Relaxed structures from a DFT study of adsorbed atomic S on the (111) surface of Pt (Fm-3m); unreconstructed, with the B step (close-packed, with a triangular microfacet), on the vicinal (332) surface with terraces 12.8 Å wide, one S per 8.3 Å of step

They can include metastable forms, forms that only their symmetry keeps from distorting, and reference structures, such as a clean host or a free molecule. Many lattices were held, and may come from another functional.

A slab (81 Pt and 1 S atoms), relaxed in PBEsol with the first 39 atoms held:
82
Lattice="8.3082 0 0 0 12.9896 0 0 0 24.9" pbc="T T F"
Pt 1.385 8.266 5.522
Pt 4.154 8.266 5.522
Pt 6.923 8.266 5.522
Pt 0 10.628 5.94
Pt 2.769 10.628 5.94
Pt 5.539 10.628 5.94
Pt 1.385 0 6.357
Pt 4.154 0 6.357
Pt 6.923 0 6.357
Pt 0 2.362 6.775
Pt 2.769 2.362 6.775
Pt 5.539 2.362 6.775
Pt 1.385 4.723 7.192
Pt 4.154 4.723 7.192
Pt 6.923 4.723 7.192
Pt 0 7.085 7.61
Pt 2.769 7.085 7.61
Pt 5.539 7.085 7.61
Pt 1.385 9.447 8.027
Pt 4.154 9.447 8.027
Pt 6.923 9.447 8.027
Pt 0 11.809 8.445
Pt 2.769 11.809 8.445
Pt 5.539 11.809 8.445
Pt 1.385 1.181 8.862
Pt 4.154 1.181 8.862
Pt 6.923 1.181 8.862
Pt 0 3.543 9.28
Pt 2.769 3.543 9.28
Pt 5.539 3.543 9.28
Pt 1.385 5.904 9.697
Pt 4.154 5.904 9.697
Pt 6.923 5.904 9.697
Pt 0 8.266 10.115
Pt 2.769 8.266 10.115
Pt 5.539 8.266 10.115
Pt 1.385 10.628 10.533
Pt 4.154 10.628 10.533
Pt 6.923 10.628 10.533
Pt 2.773 0.013 10.927
Pt 5.539 0.008 10.911
Pt 8.305 0.013 10.927
Pt 4.15 2.404 11.341
Pt 6.928 2.404 11.341
Pt 1.385 2.399 11.357
Pt 0.001 4.805 11.773
Pt 2.768 4.805 11.773
Pt 5.539 4.802 11.777
Pt 1.385 7.12 12.236
Pt 4.15 7.114 12.246
Pt 6.927 7.114 12.246
Pt 2.774 9.466 12.63
Pt 5.539 9.452 12.6
Pt 8.303 9.466 12.63
Pt 1.385 11.809 12.996
Pt 4.152 11.799 13.007
Pt 6.926 11.799 13.007
Pt 0.01 1.168 13.407
Pt 2.759 1.168 13.407
Pt 5.539 1.179 13.354
Pt 1.385 3.588 13.761
Pt 4.149 3.578 13.756
Pt 6.929 3.578 13.756
Pt 2.774 6.044 14.436
Pt 5.539 6.04 14.428
Pt 8.304 6.044 14.436
Pt 1.385 8.318 14.746
Pt 4.169 8.337 14.774
Pt 6.908 8.337 14.774
Pt 5.539 10.641 15.142
Pt 2.823 10.608 15.208
Pt 8.254 10.608 15.208
Pt 4.191 12.982 15.504
Pt 6.887 12.982 15.504
Pt 1.385 0.006 15.602
Pt 2.78 2.265 15.91
Pt 5.539 2.262 15.892
Pt 8.298 2.265 15.91
Pt 1.385 4.531 16.195
Pt 4.158 4.533 16.196
Pt 6.919 4.533 16.196
S 1.385 11.127 16.864

A slab (81 Pt and 1 S atoms), relaxed in PBEsol with the first 39 atoms held:
82
Lattice="8.3082 0 0 0 12.9896 0 0 0 24.9" pbc="T T F"
Pt 1.385 8.266 5.522
Pt 4.154 8.266 5.522
Pt 6.923 8.266 5.522
Pt 0 10.628 5.94
Pt 2.769 10.628 5.94
Pt 5.539 10.628 5.94
Pt 1.385 0 6.357
Pt 4.154 0 6.357
Pt 6.923 0 6.357
Pt 0 2.362 6.775
Pt 2.769 2.362 6.775
Pt 5.539 2.362 6.775
Pt 1.385 4.723 7.192
Pt 4.154 4.723 7.192
Pt 6.923 4.723 7.192
Pt 0 7.085 7.61
Pt 2.769 7.085 7.61
Pt 5.539 7.085 7.61
Pt 1.385 9.447 8.027
Pt 4.154 9.447 8.027
Pt 6.923 9.447 8.027
Pt 0 11.809 8.445
Pt 2.769 11.809 8.445
Pt 5.539 11.809 8.445
Pt 1.385 1.181 8.862
Pt 4.154 1.181 8.862
Pt 6.923 1.181 8.862
Pt 0 3.543 9.28
Pt 2.769 3.543 9.28
Pt 5.539 3.543 9.28
Pt 1.385 5.904 9.697
Pt 4.154 5.904 9.697
Pt 6.923 5.904 9.697
Pt 0 8.266 10.115
Pt 2.769 8.266 10.115
Pt 5.539 8.266 10.115
Pt 1.385 10.628 10.533
Pt 4.154 10.628 10.533
Pt 6.923 10.628 10.533
Pt 0 0.015 10.927
Pt 2.768 0.02 10.925
Pt 5.54 0.02 10.925
Pt 4.154 2.401 11.345
Pt 1.388 2.403 11.351
Pt 6.92 2.403 11.351
Pt 0 4.801 11.776
Pt 2.77 4.799 11.777
Pt 5.538 4.799 11.777
Pt 1.378 7.114 12.243
Pt 4.154 7.107 12.244
Pt 6.93 7.114 12.243
Pt 2.768 9.452 12.598
Pt 5.54 9.452 12.598
Pt 0 9.471 12.653
Pt 1.382 11.812 13.002
Pt 4.154 11.818 12.979
Pt 6.926 11.812 13.002
Pt 0 1.17 13.401
Pt 2.756 1.162 13.421
Pt 5.552 1.162 13.421
Pt 1.384 3.578 13.763
Pt 4.154 3.563 13.757
Pt 6.924 3.578 13.763
Pt 0 6.045 14.442
Pt 2.769 6.041 14.424
Pt 5.539 6.041 14.424
Pt 1.403 8.33 14.775
Pt 4.154 8.336 14.771
Pt 6.905 8.33 14.775
Pt 2.805 10.622 15.108
Pt 5.503 10.622 15.108
Pt 0 10.556 15.181
Pt 4.154 12.952 15.529
Pt 1.468 12.981 15.581
Pt 6.84 12.981 15.581
Pt 0 2.288 15.902
Pt 2.783 2.271 15.925
Pt 5.525 2.271 15.925
Pt 1.394 4.54 16.196
Pt 4.154 4.542 16.192
Pt 6.914 4.54 16.196
S 0 11.951 16.948

A slab (81 Pt and 1 S atoms), relaxed in PBEsol with the first 39 atoms held:
82
Lattice="8.3082 0 0 0 12.9896 0 0 0 24.9" pbc="T T F"
Pt 1.385 8.266 5.522
Pt 4.154 8.266 5.522
Pt 6.923 8.266 5.522
Pt 0 10.628 5.94
Pt 2.769 10.628 5.94
Pt 5.539 10.628 5.94
Pt 1.385 0 6.357
Pt 4.154 0 6.357
Pt 6.923 0 6.357
Pt 0 2.362 6.775
Pt 2.769 2.362 6.775
Pt 5.539 2.362 6.775
Pt 1.385 4.723 7.192
Pt 4.154 4.723 7.192
Pt 6.923 4.723 7.192
Pt 0 7.085 7.61
Pt 2.769 7.085 7.61
Pt 5.539 7.085 7.61
Pt 1.385 9.447 8.027
Pt 4.154 9.447 8.027
Pt 6.923 9.447 8.027
Pt 0 11.809 8.445
Pt 2.769 11.809 8.445
Pt 5.539 11.809 8.445
Pt 1.385 1.181 8.862
Pt 4.154 1.181 8.862
Pt 6.923 1.181 8.862
Pt 0 3.543 9.28
Pt 2.769 3.543 9.28
Pt 5.539 3.543 9.28
Pt 1.385 5.904 9.697
Pt 4.154 5.904 9.697
Pt 6.923 5.904 9.697
Pt 0 8.266 10.115
Pt 2.769 8.266 10.115
Pt 5.539 8.266 10.115
Pt 1.385 10.628 10.533
Pt 4.154 10.628 10.533
Pt 6.923 10.628 10.533
Pt 0 0.015 10.916
Pt 2.771 0.014 10.918
Pt 5.538 0.014 10.918
Pt 1.384 2.41 11.34
Pt 4.154 2.415 11.345
Pt 6.925 2.41 11.34
Pt 0 4.818 11.799
Pt 2.768 4.81 11.777
Pt 5.541 4.81 11.777
Pt 1.39 7.126 12.248
Pt 6.918 7.126 12.248
Pt 4.154 7.123 12.251
Pt 0 9.452 12.624
Pt 2.759 9.45 12.643
Pt 5.549 9.45 12.643
Pt 1.387 11.814 12.981
Pt 4.154 11.809 12.977
Pt 6.921 11.814 12.981
Pt 0 1.174 13.377
Pt 2.773 1.18 13.377
Pt 5.536 1.18 13.377
Pt 1.396 3.557 13.762
Pt 4.154 3.586 13.766
Pt 6.912 3.557 13.762
Pt 0 5.961 14.378
Pt 2.796 6.036 14.42
Pt 5.512 6.036 14.42
Pt 1.466 8.406 14.84
Pt 4.154 8.39 14.793
Pt 6.842 8.406 14.84
Pt 0 10.713 15.119
Pt 2.784 10.704 15.15
Pt 5.524 10.704 15.15
Pt 1.389 12.975 15.514
Pt 4.154 12.979 15.51
Pt 6.919 12.975 15.514
Pt 2.771 2.245 15.909
Pt 5.537 2.245 15.909
Pt 0 2.254 15.896
Pt 1.415 4.511 16.211
Pt 4.154 4.521 16.212
Pt 6.893 4.511 16.211
S 0 7.344 16.198

A slab (81 Pt and 1 S atoms), relaxed in PBEsol with the first 39 atoms held:
82
Lattice="8.3082 0 0 0 12.9896 0 0 0 24.9" pbc="T T F"
Pt 1.385 8.266 5.522
Pt 4.154 8.266 5.522
Pt 6.923 8.266 5.522
Pt 0 10.628 5.94
Pt 2.769 10.628 5.94
Pt 5.539 10.628 5.94
Pt 1.385 0 6.357
Pt 4.154 0 6.357
Pt 6.923 0 6.357
Pt 0 2.362 6.775
Pt 2.769 2.362 6.775
Pt 5.539 2.362 6.775
Pt 1.385 4.723 7.192
Pt 4.154 4.723 7.192
Pt 6.923 4.723 7.192
Pt 0 7.085 7.61
Pt 2.769 7.085 7.61
Pt 5.539 7.085 7.61
Pt 1.385 9.447 8.027
Pt 4.154 9.447 8.027
Pt 6.923 9.447 8.027
Pt 0 11.809 8.445
Pt 2.769 11.809 8.445
Pt 5.539 11.809 8.445
Pt 1.385 1.181 8.862
Pt 4.154 1.181 8.862
Pt 6.923 1.181 8.862
Pt 0 3.543 9.28
Pt 2.769 3.543 9.28
Pt 5.539 3.543 9.28
Pt 1.385 5.904 9.697
Pt 4.154 5.904 9.697
Pt 6.923 5.904 9.697
Pt 0 8.266 10.115
Pt 2.769 8.266 10.115
Pt 5.539 8.266 10.115
Pt 1.385 10.628 10.533
Pt 4.154 10.628 10.533
Pt 6.923 10.628 10.533
Pt -0.001 0.028 10.922
Pt 2.77 0.028 10.922
Pt 5.539 0.02 10.917
Pt 1.385 2.405 11.358
Pt 4.149 2.408 11.357
Pt 6.929 2.408 11.357
Pt 2.77 4.798 11.779
Pt 5.539 4.793 11.776
Pt 8.307 4.798 11.779
Pt 4.153 7.107 12.243
Pt 6.924 7.107 12.243
Pt 1.385 7.106 12.253
Pt 0.002 9.455 12.598
Pt 2.768 9.455 12.598
Pt 5.539 9.455 12.596
Pt 1.385 11.831 12.969
Pt 4.149 11.822 12.976
Pt 6.929 11.822 12.976
Pt 2.771 1.202 13.434
Pt 5.539 1.175 13.383
Pt 8.306 1.202 13.434
Pt 1.385 3.594 13.789
Pt 4.152 3.564 13.781
Pt 6.926 3.564 13.781
Pt 0.008 6.043 14.44
Pt 2.762 6.043 14.44
Pt 5.539 6.046 14.403
Pt 1.385 8.358 14.764
Pt 4.155 8.355 14.754
Pt 6.923 8.355 14.754
Pt 2.772 10.637 15.108
Pt 5.539 10.639 15.102
Pt 8.305 10.637 15.108
Pt 1.385 12.901 15.495
Pt 4.166 12.914 15.516
Pt 6.912 12.914 15.516
Pt 5.539 2.219 15.911
Pt 2.821 2.188 16.007
Pt 8.256 2.188 16.007
Pt 4.188 4.547 16.184
Pt 6.89 4.547 16.184
Pt 1.385 4.621 16.25
S 1.385 2.839 17.627

A slab (81 Pt and 1 S atoms), relaxed in PBEsol with the first 39 atoms held:
82
Lattice="8.3082 0 0 0 12.9896 0 0 0 24.9" pbc="T T F"
Pt 1.385 8.266 5.522
Pt 4.154 8.266 5.522
Pt 6.923 8.266 5.522
Pt 0 10.628 5.94
Pt 2.769 10.628 5.94
Pt 5.539 10.628 5.94
Pt 1.385 0 6.357
Pt 4.154 0 6.357
Pt 6.923 0 6.357
Pt 0 2.362 6.775
Pt 2.769 2.362 6.775
Pt 5.539 2.362 6.775
Pt 1.385 4.723 7.192
Pt 4.154 4.723 7.192
Pt 6.923 4.723 7.192
Pt 0 7.085 7.61
Pt 2.769 7.085 7.61
Pt 5.539 7.085 7.61
Pt 1.385 9.447 8.027
Pt 4.154 9.447 8.027
Pt 6.923 9.447 8.027
Pt 0 11.809 8.445
Pt 2.769 11.809 8.445
Pt 5.539 11.809 8.445
Pt 1.385 1.181 8.862
Pt 4.154 1.181 8.862
Pt 6.923 1.181 8.862
Pt 0 3.543 9.28
Pt 2.769 3.543 9.28
Pt 5.539 3.543 9.28
Pt 1.385 5.904 9.697
Pt 4.154 5.904 9.697
Pt 6.923 5.904 9.697
Pt 0 8.266 10.115
Pt 2.769 8.266 10.115
Pt 5.539 8.266 10.115
Pt 1.385 10.628 10.533
Pt 4.154 10.628 10.533
Pt 6.923 10.628 10.533
Pt 0 0.029 10.924
Pt 2.769 0.025 10.92
Pt 5.539 0.025 10.92
Pt 4.154 2.416 11.345
Pt 1.379 2.414 11.352
Pt 6.929 2.414 11.352
Pt 0 4.798 11.786
Pt 2.766 4.797 11.78
Pt 5.542 4.797 11.78
Pt 4.154 7.102 12.237
Pt 1.388 7.104 12.254
Pt 6.92 7.104 12.254
Pt 0 9.453 12.597
Pt 2.769 9.453 12.597
Pt 5.539 9.453 12.597
Pt 1.378 11.829 12.974
Pt 4.154 11.818 12.972
Pt 6.93 11.829 12.974
Pt 0 1.222 13.437
Pt 2.764 1.192 13.378
Pt 5.544 1.192 13.378
Pt 1.386 3.606 13.809
Pt 4.154 3.584 13.77
Pt 6.922 3.606 13.809
Pt 0 6.034 14.439
Pt 2.76 6.035 14.45
Pt 5.548 6.035 14.45
Pt 4.154 8.35 14.744
Pt 1.384 8.357 14.76
Pt 6.924 8.357 14.76
Pt 0 10.644 15.108
Pt 2.765 10.648 15.1
Pt 5.543 10.648 15.1
Pt 1.396 12.927 15.51
Pt 4.154 12.931 15.495
Pt 6.912 12.927 15.51
Pt 2.802 2.22 15.892
Pt 5.506 2.22 15.892
Pt 0 2.171 15.968
Pt 4.154 4.541 16.21
Pt 1.472 4.59 16.298
Pt 6.837 4.59 16.298
S 0 3.636 17.707

A slab (81 Pt and 1 S atoms), relaxed in PBEsol with the first 39 atoms held:
82
Lattice="8.3082 0 0 0 12.9896 0 0 0 24.9" pbc="T T F"
Pt 1.385 8.266 5.522
Pt 4.154 8.266 5.522
Pt 6.923 8.266 5.522
Pt 0 10.628 5.94
Pt 2.769 10.628 5.94
Pt 5.539 10.628 5.94
Pt 1.385 0 6.357
Pt 4.154 0 6.357
Pt 6.923 0 6.357
Pt 0 2.362 6.775
Pt 2.769 2.362 6.775
Pt 5.539 2.362 6.775
Pt 1.385 4.723 7.192
Pt 4.154 4.723 7.192
Pt 6.923 4.723 7.192
Pt 0 7.085 7.61
Pt 2.769 7.085 7.61
Pt 5.539 7.085 7.61
Pt 1.385 9.447 8.027
Pt 4.154 9.447 8.027
Pt 6.923 9.447 8.027
Pt 0 11.809 8.445
Pt 2.769 11.809 8.445
Pt 5.539 11.809 8.445
Pt 1.385 1.181 8.862
Pt 4.154 1.181 8.862
Pt 6.923 1.181 8.862
Pt 0 3.543 9.28
Pt 2.769 3.543 9.28
Pt 5.539 3.543 9.28
Pt 1.385 5.904 9.697
Pt 4.154 5.904 9.697
Pt 6.923 5.904 9.697
Pt 0 8.266 10.115
Pt 2.769 8.266 10.115
Pt 5.539 8.266 10.115
Pt 1.385 10.628 10.533
Pt 4.154 10.628 10.533
Pt 6.923 10.628 10.533
Pt 0 0.024 10.922
Pt 2.768 0.025 10.918
Pt 5.54 0.025 10.918
Pt 1.384 2.422 11.344
Pt 4.154 2.421 11.346
Pt 6.924 2.422 11.344
Pt 0 4.818 11.814
Pt 2.762 4.808 11.781
Pt 5.546 4.808 11.781
Pt 1.394 7.131 12.237
Pt 6.914 7.131 12.237
Pt 4.154 7.117 12.25
Pt 0 9.461 12.605
Pt 2.771 9.467 12.6
Pt 5.537 9.467 12.6
Pt 1.383 11.824 12.98
Pt 4.154 11.821 12.972
Pt 6.925 11.824 12.98
Pt 0 1.199 13.374
Pt 2.772 1.197 13.375
Pt 5.536 1.197 13.375
Pt 1.388 3.601 13.806
Pt 4.154 3.61 13.766
Pt 6.92 3.601 13.806
Pt 2.785 6.044 14.434
Pt 5.523 6.044 14.434
Pt 0 6.08 14.404
Pt 1.409 8.388 14.766
Pt 4.154 8.373 14.762
Pt 6.899 8.388 14.766
Pt 0 10.666 15.122
Pt 2.76 10.661 15.123
Pt 5.548 10.661 15.123
Pt 4.154 12.918 15.486
Pt 1.393 12.957 15.5
Pt 6.915 12.957 15.5
Pt 0 2.231 15.883
Pt 2.769 2.236 15.876
Pt 5.54 2.236 15.876
Pt 4.154 4.496 16.231
Pt 1.474 4.499 16.346
Pt 6.835 4.499 16.346
S 0 6.154 16.708

A slab (81 Pt and 1 S atoms), relaxed in PBEsol with the first 39 atoms held:
82
Lattice="8.3082 0 0 0 12.9896 0 0 0 24.9" pbc="T T F"
Pt 1.385 8.266 5.522
Pt 4.154 8.266 5.522
Pt 6.923 8.266 5.522
Pt 0 10.628 5.94
Pt 2.769 10.628 5.94
Pt 5.539 10.628 5.94
Pt 1.385 0 6.357
Pt 4.154 0 6.357
Pt 6.923 0 6.357
Pt 0 2.362 6.775
Pt 2.769 2.362 6.775
Pt 5.539 2.362 6.775
Pt 1.385 4.723 7.192
Pt 4.154 4.723 7.192
Pt 6.923 4.723 7.192
Pt 0 7.085 7.61
Pt 2.769 7.085 7.61
Pt 5.539 7.085 7.61
Pt 1.385 9.447 8.027
Pt 4.154 9.447 8.027
Pt 6.923 9.447 8.027
Pt 0 11.809 8.445
Pt 2.769 11.809 8.445
Pt 5.539 11.809 8.445
Pt 1.385 1.181 8.862
Pt 4.154 1.181 8.862
Pt 6.923 1.181 8.862
Pt 0 3.543 9.28
Pt 2.769 3.543 9.28
Pt 5.539 3.543 9.28
Pt 1.385 5.904 9.697
Pt 4.154 5.904 9.697
Pt 6.923 5.904 9.697
Pt 0 8.266 10.115
Pt 2.769 8.266 10.115
Pt 5.539 8.266 10.115
Pt 1.385 10.628 10.533
Pt 4.154 10.628 10.533
Pt 6.923 10.628 10.533
Pt 2.771 0.024 10.917
Pt 5.539 0.025 10.918
Pt 8.307 0.024 10.917
Pt 1.385 2.412 11.329
Pt 4.156 2.427 11.346
Pt 6.922 2.427 11.346
Pt 0.007 4.795 11.786
Pt 2.762 4.795 11.786
Pt 5.539 4.812 11.786
Pt 1.385 7.108 12.249
Pt 4.153 7.105 12.266
Pt 6.924 7.105 12.266
Pt 2.771 9.453 12.6
Pt 5.539 9.455 12.604
Pt 8.307 9.453 12.6
Pt 1.385 11.822 12.972
Pt 4.153 11.824 12.974
Pt 6.924 11.824 12.974
Pt 0.006 1.208 13.361
Pt 2.764 1.208 13.361
Pt 5.539 1.203 13.37
Pt 1.385 3.622 13.821
Pt 4.161 3.609 13.787
Pt 6.916 3.609 13.787
Pt 0.002 6.032 14.442
Pt 2.768 6.032 14.442
Pt 5.539 6.066 14.476
Pt 1.385 8.364 14.758
Pt 4.148 8.371 14.767
Pt 6.929 8.371 14.767
Pt 0 10.667 15.107
Pt 2.769 10.667 15.107
Pt 5.539 10.675 15.111
Pt 1.385 12.963 15.491
Pt 4.148 12.974 15.486
Pt 6.93 12.974 15.486
Pt 5.539 2.246 15.897
Pt 0.003 2.265 15.866
Pt 2.766 2.265 15.866
Pt 4.182 4.537 16.247
Pt 6.895 4.537 16.247
Pt 1.385 4.56 16.324
S 1.385 5.345 18.283

A slab (81 Pt and 1 S atoms), relaxed in PBEsol with the first 39 atoms held:
82
Lattice="8.3082 0 0 0 12.9896 0 0 0 24.9" pbc="T T F"
Pt 1.385 8.266 5.522
Pt 4.154 8.266 5.522
Pt 6.923 8.266 5.522
Pt 0 10.628 5.94
Pt 2.769 10.628 5.94
Pt 5.539 10.628 5.94
Pt 1.385 0 6.357
Pt 4.154 0 6.357
Pt 6.923 0 6.357
Pt 0 2.362 6.775
Pt 2.769 2.362 6.775
Pt 5.539 2.362 6.775
Pt 1.385 4.723 7.192
Pt 4.154 4.723 7.192
Pt 6.923 4.723 7.192
Pt 0 7.085 7.61
Pt 2.769 7.085 7.61
Pt 5.539 7.085 7.61
Pt 1.385 9.447 8.027
Pt 4.154 9.447 8.027
Pt 6.923 9.447 8.027
Pt 0 11.809 8.445
Pt 2.769 11.809 8.445
Pt 5.539 11.809 8.445
Pt 1.385 1.181 8.862
Pt 4.154 1.181 8.862
Pt 6.923 1.181 8.862
Pt 0 3.543 9.28
Pt 2.769 3.543 9.28
Pt 5.539 3.543 9.28
Pt 1.385 5.904 9.697
Pt 4.154 5.904 9.697
Pt 6.923 5.904 9.697
Pt 0 8.266 10.115
Pt 2.769 8.266 10.115
Pt 5.539 8.266 10.115
Pt 1.385 10.628 10.533
Pt 4.154 10.628 10.533
Pt 6.923 10.628 10.533
Pt 2.775 0.011 10.921
Pt 5.539 0.009 10.912
Pt 8.303 0.011 10.921
Pt 1.385 2.413 11.342
Pt 4.153 2.413 11.341
Pt 6.924 2.413 11.341
Pt 0.005 4.819 11.773
Pt 2.765 4.819 11.773
Pt 5.539 4.814 11.774
Pt 4.151 7.122 12.247
Pt 6.926 7.122 12.247
Pt 1.385 7.14 12.299
Pt 0.004 9.468 12.625
Pt 2.766 9.468 12.625
Pt 5.539 9.47 12.596
Pt 1.385 11.814 13.001
Pt 4.143 11.807 13.019
Pt 6.935 11.807 13.019
Pt 2.772 1.193 13.373
Pt 5.539 1.185 13.362
Pt 8.305 1.193 13.373
Pt 1.385 3.593 13.76
Pt 4.154 3.599 13.759
Pt 6.924 3.599 13.759
Pt 2.785 6.03 14.441
Pt 5.539 6.041 14.442
Pt 8.292 6.03 14.441
Pt 4.189 8.354 14.749
Pt 6.888 8.354 14.749
Pt 1.385 8.272 14.831
Pt 5.539 10.677 15.145
Pt 2.849 10.707 15.202
Pt 8.228 10.707 15.202
Pt 1.385 0.035 15.496
Pt 4.17 0.018 15.524
Pt 6.907 0.018 15.524
Pt 2.774 2.274 15.899
Pt 5.539 2.274 15.889
Pt 8.303 2.274 15.899
Pt 1.385 4.536 16.207
Pt 4.157 4.537 16.214
Pt 6.921 4.537 16.214
S 1.385 9.691 16.577
